Relaxed structures from a DFT study of N on O's site in GeO2 (P3121)

They can include metastable forms, forms that only their symmetry keeps from distorting, and reference structures, such as a clean host or a free molecule. Many lattices were held, and may come from another functional. Learned potentials proposed many of the starting structures, and made any amorphous part.

A supercell with the defect (42 Ge, 1 N and 83 O atoms, net moment 1 μB), relaxed in HSE06:
126
Lattice="-2.4936 4.3191 -11.3491 12.4682 -4.3191 0 -9.9746 -8.6383 0" pbc="T T T"
Ge -3.637 -6.243 -11.347
N 8.319 -0.288 -10.873
O -9.229 -4.742 -10.84
O -4.258 -4.707 -10.828
O 0.752 -4.737 -10.827
O -6.734 -0.405 -10.839
O -1.735 -0.423 -10.833
O 3.251 -0.407 -10.833
O -3.809 -7.313 -9.979
O 1.228 -7.345 -9.979
O -6.262 -2.998 -9.968
O -1.263 -3.022 -9.975
O 3.73 -3.008 -9.982
O -3.754 1.294 -9.993
O 1.229 1.298 -9.981
Ge -10.211 -4.325 -9.462
Ge -0.239 -4.323 -9.456
Ge 4.749 -4.314 -9.462
Ge -2.731 -0.005 -9.465
Ge 2.257 0 -9.459
Ge 7.208 0.029 -9.455
Ge -5.243 -4.304 -9.448
O -6.269 -5.605 -8.929
O -1.263 -5.626 -8.936
O 3.724 -5.615 -8.94
O -3.754 -1.308 -8.941
O 1.236 -1.306 -8.941
O 6.172 -1.268 -8.926
O -1.271 3.021 -8.936
O -1.775 -8.213 -8.072
O -9.214 -3.908 -8.095
O -4.244 -3.901 -8.078
O 0.752 -3.908 -8.084
O 5.744 -3.896 -8.094
O -1.744 0.411 -8.088
O 3.244 0.419 -8.086
Ge -6.118 -6.68 -7.565
Ge -1.131 -6.685 -7.558
Ge 3.866 -6.687 -7.573
Ge -3.619 -2.365 -7.563
Ge 1.37 -2.37 -7.567
Ge 6.345 -2.352 -7.572
Ge -1.13 1.949 -7.567
O -4.475 -6.91 -7.051
O -6.962 -2.6 -7.052
O 7.992 -2.576 -7.069
O 0.512 1.717 -7.051
O 0.509 -6.94 -7.046
O -1.98 -2.601 -7.042
O 3.011 -2.604 -7.048
O 0.511 -10.358 -6.193
O -6.97 -6.042 -6.185
O -1.981 -6.024 -6.187
O 3.008 -6.046 -6.199
O -4.472 -1.708 -6.192
O 0.517 -1.716 -6.194
O 5.502 -1.724 -6.181
Ge -8.612 -6.276 -5.672
Ge -3.623 -6.263 -5.674
Ge 1.37 -6.283 -5.679
Ge 6.355 -6.267 -5.676
Ge -1.122 -1.95 -5.67
Ge 3.859 -1.955 -5.671
Ge 8.841 -1.944 -5.684
O 3.24 -9.057 -5.154
O -1.743 -9.045 -5.154
O -4.24 -4.726 -5.153
O 0.743 -4.744 -5.175
O 5.732 -4.731 -5.16
O 3.241 -0.416 -5.155
O -1.734 -0.411 -5.147
O -8.753 -7.345 -4.302
O -3.763 -7.331 -4.304
O 1.235 -7.337 -4.297
O -6.255 -3.013 -4.303
O -1.255 -3.02 -4.3
O 3.716 -3.021 -4.3
O 8.693 -3.022 -4.322
Ge -2.739 -8.634 -3.784
Ge 2.254 -8.644 -3.777
Ge -5.234 -4.317 -3.782
Ge -0.235 -4.331 -3.794
Ge 4.747 -4.319 -3.782
Ge 9.724 -4.313 -3.79
Ge 2.249 -0.006 -3.782
O 1.229 -9.945 -3.26
O -6.256 -5.62 -3.262
O -1.264 -5.626 -3.265
O 3.728 -5.625 -3.261
O 8.707 -5.625 -3.276
O 1.233 -1.314 -3.26
O 6.208 -1.297 -3.267
O -6.733 -8.226 -2.412
O -1.751 -8.224 -2.409
O 3.255 -8.23 -2.41
O -4.241 -3.904 -2.408
O 0.78 -3.934 -2.434
O 5.747 -3.904 -2.416
O 10.688 -3.893 -2.399
Ge 1.347 -11 -1.875
Ge -6.116 -6.689 -1.892
Ge -1.126 -6.689 -1.89
Ge 3.872 -6.692 -1.891
Ge -3.615 -2.367 -1.902
Ge 1.397 -2.4 -1.906
Ge 6.354 -2.363 -1.896
O 2.991 -11.241 -1.37
O -4.475 -6.921 -1.373
O 0.514 -6.929 -1.373
O 5.517 -6.913 -1.377
O -1.971 -2.594 -1.391
O 3.043 -2.617 -1.394
O 7.997 -2.586 -1.379
O -4.465 -10.354 -0.515
O 0.492 -10.303 -0.524
O -6.973 -6.042 -0.519
O -1.981 -6.031 -0.521
O 3.015 -6.048 -0.517
O 8.015 -6.021 -0.52
O 0.557 -1.791 -0.511
Ge 3.855 -10.596 -0.001
Ge -3.621 -6.264 -0.002
Ge 1.372 -6.281 -0.002
Ge 6.369 -6.26 -0.003
Ge -1.103 -1.955 -0.016
Ge 3.867 -1.958 -0.006
